Computed properties of Ba2Cd2Sb2O (I4/mmm)

This crystal was modelled from Ba2Sr2Sb2O (I4/mmm; itself a constructed crystal) by replacing Sr by Cd.

How was it computed?
r2SCAN: meta-GGA DFT (VASP), gave the structure
PBEsol: plane-wave DFT (VASP), relaxed for itself
SevenNet-l3i5: machine-learned potential, relaxed for itself
N12: plane-wave DFT (VASP), relaxed for itself

Computing times, on virtual CPUs of a shared Intel Xeon server
Method | k-points | One run
r2SCAN (VASP) | 7×7×7 | not given
r2SCAN (GPAW) | 7×7×7 | 11 min on 8 CPUs
PBEsol (VASP) | 7×7×7 | not given
N12 (VASP) | 7×7×7 | not given
revTPSS (VASP) | 7×7×7 | not given
HSE06 (VASP) | 4×4×4 | not given
SevenNet-l3i5 | n/a | under 1 s on 1 CPU
One run is the wall time to compute the 7-atom cell from scratch, at fixed geometry with those k-points, plus any analysis of its bands, orbitals and charges, which differs between methods.

N12 is a nonseparable gradient functional of the Minnesota family, fitted to molecules and solids. The density of states is a broadened average over interpolated bands, and can be 20% or more from the value at the Fermi level itself.

Where are the atoms?
data_Ba2Cd2Sb2O
_symmetry_space_group_name_H-M 'I4/mmm'
_symmetry_Int_Tables_number 139
_cell_length_a 4.897
_cell_length_b 4.897
_cell_length_c 17.017
_cell_angle_alpha 90
_cell_angle_beta 90
_cell_angle_gamma 90
loop_
_atom_site_label
_atom_site_fract_x
_atom_site_fract_y
_atom_site_fract_z
O1 0 0 0
Cd1 0 0.5 0
Sb1 0 0 0.38
Ba1 0 0 0.1538

What does the calculation predict?
Property | Method and value
Formation energy (eV/atom) | r2SCAN gives −1.107, PBEsol gives −0.965, SevenNet-l3i5 gives −0.927, N12 gives −0.861
Volume per atom (Å³) | r2SCAN gives 29.14, PBEsol gives 28.13, SevenNet-l3i5 gives 29.72, N12 gives 28.39
Bulk modulus (GPa) | SevenNet-l3i5 gives 36
Density of states at E_F (states/eV per atom) | r2SCAN gives 0.18, PBEsol gives 0.25, N12 gives 0.25

It has no band gap in r2SCAN, and the states at the Fermi level are mainly Sb p.

What is known of its stability?
At 0 K, SevenNet-l3i5 finds it unstable, with imaginary vibration at the zone centre (down to 36i cm⁻¹).